Relaxed structures: P-3m1 ZrS2(0001) on Fm-3m Mg2Si(110)

10 cells of ZrS2(0001) on 4 of Mg2Si(110), with [1-100] along [001]; the film is strained by −0.8% and −2.8% in the plane and +1.9% along its normal. The learned potential PET-MAD placed the film on the substrate, for up to three pairs of terminations. DFT then relaxed up to 6 Å on each side of the interface, with the rest of the substrate held and the rest of the film rigid, and the same atoms of each slab alone.

The interface (80 Mg, 80 S, 40 Si and 40 Zr atoms), relaxed in r2SCAN+rVV10:
240
Lattice="0 6.3218 0 -17.8807 0 0 0 0 56" pbc="T T F"
Si -15.647 3.16 6.617
Si -11.177 3.16 6.617
Si -6.707 3.16 6.617
Si -2.237 3.16 6.617
Mg -13.411 1.705 6.732
Mg -8.941 1.705 6.732
Mg -4.471 1.705 6.732
Mg -0.001 1.705 6.732
Mg -13.411 4.61 6.738
Mg -8.941 4.61 6.738
Mg -4.471 4.61 6.738
Mg -0.001 4.61 6.738
Si -13.409 0.001 8.834
Si -8.939 0.001 8.834
Si -4.469 0.001 8.834
Si 0.001 0.001 8.834
Mg -15.645 1.607 8.855
Mg -11.174 1.607 8.855
Mg -6.704 1.607 8.855
Mg -2.234 1.607 8.855
Mg -15.644 4.716 8.856
Mg -11.174 4.716 8.856
Mg -6.704 4.716 8.856
Mg -2.233 4.716 8.856
Mg -13.411 1.58 11.108
Mg -8.94 1.58 11.108
Mg -4.47 1.58 11.108
Mg 0 1.58 11.108
Si -15.646 3.161 11.108
Si -11.175 3.161 11.108
Si -6.705 3.161 11.108
Si -2.235 3.161 11.108
Mg -13.411 4.741 11.108
Mg -8.94 4.741 11.108
Mg -4.47 4.741 11.108
Mg 0 4.741 11.108
Si -13.411 0 13.343
Si -8.94 0 13.343
Si -4.47 0 13.343
Si 0 0 13.343
Mg -15.646 1.58 13.343
Mg -11.175 1.58 13.343
Mg -6.705 1.58 13.343
Mg -2.235 1.58 13.343
Mg -15.646 4.741 13.343
Mg -11.175 4.741 13.343
Mg -6.705 4.741 13.343
Mg -2.235 4.741 13.343
Mg -13.411 1.58 15.578
Mg -8.94 1.58 15.578
Mg -4.47 1.58 15.578
Mg 0 1.58 15.578
Si -15.646 3.161 15.578
Si -11.175 3.161 15.578
Si -6.705 3.161 15.578
Si -2.235 3.161 15.578
Mg -13.411 4.741 15.578
Mg -8.94 4.741 15.578
Mg -4.47 4.741 15.578
Mg 0 4.741 15.578
Si -13.411 0 17.813
Si -8.94 0 17.813
Si -4.47 0 17.813
Si 0 0 17.813
Mg -15.646 1.58 17.813
Mg -11.175 1.58 17.813
Mg -6.705 1.58 17.813
Mg -2.235 1.58 17.813
Mg -15.646 4.741 17.813
Mg -11.175 4.741 17.813
Mg -6.705 4.741 17.813
Mg -2.235 4.741 17.813
Mg -13.411 1.58 20.048
Mg -8.94 1.58 20.048
Mg -4.47 1.58 20.048
Mg 0 1.58 20.048
Si -15.646 3.161 20.048
Si -11.175 3.161 20.048
Si -6.705 3.161 20.048
Si -2.235 3.161 20.048
Mg -13.411 4.741 20.048
Mg -8.94 4.741 20.048
Mg -4.47 4.741 20.048
Mg 0 4.741 20.048
Mg -2.237 1.561 22.232
Mg -2.237 4.756 22.233
Si -17.877 0 22.255
Si -13.402 0.008 22.287
Si -8.953 0.008 22.28
Si -4.478 0 22.262
Mg -15.626 1.575 22.269
Mg -11.178 1.595 22.323
Mg -6.727 1.575 22.27
Mg -11.178 4.747 22.323
Mg -15.627 4.752 22.267
Mg -6.727 4.752 22.268
Mg -4.47 1.645 24.409
Mg -0.005 1.643 24.401
Si -2.237 3.154 24.407
Mg -4.466 4.675 24.408
Mg -0.009 4.677 24.4
Mg -13.417 1.641 24.514
Mg -8.941 1.638 24.506
Si -15.665 3.163 24.478
Si -6.692 3.163 24.481
Mg -13.428 4.713 24.51
Mg -8.93 4.717 24.503
Si -11.179 3.186 24.64
Si -4.444 6.319 26.505
Si -0.034 6.319 26.491
Si -13.452 0.02 26.569
Si -8.909 0.021 26.553
Mg -2.236 1.576 26.597
Mg -2.235 4.732 26.592
Mg -15.705 1.571 26.708
Mg -6.662 1.57 26.712
Mg -15.689 4.763 26.695
Mg -6.679 4.764 26.7
Mg -11.173 1.579 26.983
Mg -11.172 4.791 26.966
S -16.456 3.174 28.616
S -5.896 3.174 28.618
S -2.234 3.155 28.599
S -14.602 0.019 28.764
S -7.744 0.019 28.778
S -4.062 0.002 28.788
S -0.406 0.003 28.785
S -12.863 3.157 28.806
S -9.485 3.157 28.808
S -11.174 0.026 29.052
Zr -16.499 1.011 30.329
Zr -5.863 1.012 30.332
Zr -2.221 0.997 30.325
Zr -4.064 4.229 30.292
Zr -0.404 4.247 30.289
Zr -14.707 4.281 30.326
Zr -7.643 4.289 30.331
Zr -13.007 1.097 30.519
Zr -9.34 1.097 30.521
Zr -11.174 4.213 30.523
S -4.024 2.13 31.717
S -0.439 2.14 31.719
S -2.238 5.214 31.718
S -14.823 2.199 31.829
S -7.527 2.201 31.835
S -5.788 5.25 31.771
S -16.552 5.252 31.77
S -12.995 5.289 31.899
S -9.358 5.29 31.903
S -11.177 2.144 31.958
S -14.752 0.049 34.76
S -11.176 0.049 34.76
S -7.599 0.049 34.76
S -4.023 0.049 34.76
S -0.447 0.049 34.76
S -16.54 3.21 34.76
S -12.964 3.21 34.76
S -9.388 3.21 34.76
S -5.811 3.21 34.76
S -2.235 3.21 34.76
Zr -16.54 1.112 36.231
Zr -12.964 1.112 36.231
Zr -9.388 1.112 36.231
Zr -5.812 1.112 36.231
Zr -2.236 1.112 36.231
Zr -14.752 4.273 36.231
Zr -11.176 4.273 36.231
Zr -7.6 4.273 36.231
Zr -4.024 4.273 36.231
Zr -0.448 4.273 36.231
S -14.752 2.176 37.703
S -11.176 2.176 37.703
S -7.6 2.176 37.703
S -4.024 2.176 37.703
S -0.447 2.176 37.703
S -16.54 5.337 37.703
S -12.964 5.337 37.703
S -9.388 5.337 37.703
S -5.811 5.337 37.703
S -2.235 5.337 37.703
S -14.752 0.049 40.73
S -11.176 0.049 40.73
S -7.599 0.049 40.73
S -4.023 0.049 40.73
S -0.447 0.049 40.73
S -16.54 3.21 40.73
S -12.964 3.21 40.73
S -9.388 3.21 40.73
S -5.811 3.21 40.73
S -2.235 3.21 40.73
Zr -16.54 1.112 42.202
Zr -12.964 1.112 42.202
Zr -9.388 1.112 42.202
Zr -5.812 1.112 42.202
Zr -2.236 1.112 42.202
Zr -14.752 4.273 42.202
Zr -11.176 4.273 42.202
Zr -7.6 4.273 42.202
Zr -4.024 4.273 42.202
Zr -0.448 4.273 42.202
S -14.752 2.176 43.673
S -11.176 2.176 43.673
S -7.6 2.176 43.673
S -4.024 2.176 43.673
S -0.447 2.176 43.673
S -16.54 5.337 43.673
S -12.964 5.337 43.673
S -9.388 5.337 43.673
S -5.811 5.337 43.673
S -2.235 5.337 43.673
S -14.753 0.07 46.616
S -11.177 0.07 46.616
S -7.601 0.07 46.616
S -4.025 0.07 46.616
S -0.448 0.07 46.616
S -16.541 3.23 46.616
S -12.965 3.23 46.616
S -9.389 3.23 46.616
S -5.813 3.23 46.616
S -2.236 3.23 46.616
Zr -16.544 1.124 48.083
Zr -12.967 1.124 48.083
Zr -9.391 1.124 48.083
Zr -5.815 1.124 48.083
Zr -2.239 1.124 48.083
Zr -14.756 4.285 48.083
Zr -11.18 4.285 48.083
Zr -7.603 4.285 48.083
Zr -4.027 4.285 48.083
Zr -0.451 4.285 48.083
S -14.75 2.195 49.555
S -11.174 2.195 49.555
S -7.598 2.195 49.555
S -4.022 2.195 49.555
S -0.446 2.195 49.555
S -16.538 5.356 49.555
S -12.962 5.356 49.555
S -9.386 5.356 49.555
S -5.81 5.356 49.555
S -2.234 5.356 49.555

The strained slab of P-3m1 ZrS2(0001) alone (80 S and 40 Zr atoms), relaxed in r2SCAN+rVV10:
120
Lattice="0 6.3218 0 -17.8807 0 0 0 0 34.56" pbc="T T F"
S -14.759 0.023 6.956
S -11.18 0.022 6.953
S -7.604 0.024 6.951
S -4.029 0.023 6.952
S -0.448 0.02 6.957
S -16.545 3.183 6.959
S -12.968 3.185 6.954
S -9.392 3.184 6.953
S -5.814 3.184 6.953
S -2.237 3.184 6.955
Zr -16.54 1.087 8.433
Zr -12.964 1.084 8.423
Zr -9.388 1.086 8.425
Zr -5.811 1.086 8.425
Zr -2.235 1.085 8.418
Zr -14.754 4.247 8.425
Zr -11.177 4.246 8.425
Zr -7.601 4.247 8.423
Zr -4.025 4.245 8.426
Zr -0.45 4.247 8.432
S -11.178 2.149 9.89
S -4.025 2.149 9.889
S -0.453 2.148 9.893
S -14.752 2.151 9.893
S -7.603 2.15 9.89
S -16.542 5.309 9.895
S -12.965 5.311 9.891
S -9.389 5.31 9.89
S -5.814 5.311 9.89
S -2.24 5.312 9.892
S -14.75 0.049 12.814
S -11.174 0.049 12.814
S -7.598 0.049 12.814
S -4.022 0.049 12.814
S -0.446 0.049 12.814
S -16.538 3.21 12.814
S -12.962 3.21 12.814
S -9.386 3.21 12.814
S -5.81 3.21 12.814
S -2.234 3.21 12.814
Zr -16.538 1.113 14.285
Zr -12.962 1.113 14.285
Zr -9.386 1.113 14.285
Zr -5.81 1.113 14.285
Zr -2.234 1.113 14.285
Zr -14.75 4.274 14.285
Zr -11.174 4.274 14.285
Zr -7.598 4.274 14.285
Zr -4.022 4.274 14.285
Zr -0.446 4.274 14.285
S -14.75 2.176 15.756
S -11.174 2.176 15.756
S -7.598 2.176 15.756
S -4.022 2.176 15.756
S -0.446 2.176 15.756
S -16.538 5.337 15.756
S -12.962 5.337 15.756
S -9.386 5.337 15.756
S -5.81 5.337 15.756
S -2.234 5.337 15.756
S -14.75 0.049 18.784
S -11.174 0.049 18.784
S -7.598 0.049 18.784
S -4.022 0.049 18.784
S -0.446 0.049 18.784
S -16.538 3.21 18.784
S -12.962 3.21 18.784
S -9.386 3.21 18.784
S -5.81 3.21 18.784
S -2.234 3.21 18.784
Zr -16.538 1.113 20.255
Zr -12.962 1.113 20.255
Zr -9.386 1.113 20.255
Zr -5.81 1.113 20.255
Zr -2.234 1.113 20.255
Zr -14.75 4.274 20.255
Zr -11.174 4.274 20.255
Zr -7.598 4.274 20.255
Zr -4.022 4.274 20.255
Zr -0.446 4.274 20.255
S -14.75 2.176 21.727
S -11.174 2.176 21.727
S -7.598 2.176 21.727
S -4.022 2.176 21.727
S -0.446 2.176 21.727
S -16.538 5.337 21.727
S -12.962 5.337 21.727
S -9.386 5.337 21.727
S -5.81 5.337 21.727
S -2.234 5.337 21.727
S -14.751 0.07 24.669
S -11.175 0.07 24.669
S -7.599 0.07 24.669
S -4.023 0.07 24.669
S -0.447 0.07 24.669
S -16.539 3.231 24.669
S -12.963 3.231 24.669
S -9.387 3.231 24.669
S -5.811 3.231 24.669
S -2.235 3.231 24.669
Zr -16.542 1.125 26.137
Zr -12.966 1.125 26.137
Zr -9.39 1.125 26.137
Zr -5.814 1.125 26.137
Zr -2.237 1.125 26.137
Zr -14.754 4.286 26.137
Zr -11.178 4.286 26.137
Zr -7.602 4.286 26.137
Zr -4.026 4.286 26.137
Zr -0.449 4.286 26.137
S -14.748 2.196 27.608
S -11.172 2.196 27.608
S -7.596 2.196 27.608
S -4.02 2.196 27.608
S -0.444 2.196 27.608
S -16.537 5.357 27.608
S -12.96 5.357 27.608
S -9.384 5.357 27.608
S -5.808 5.357 27.608
S -2.232 5.357 27.608
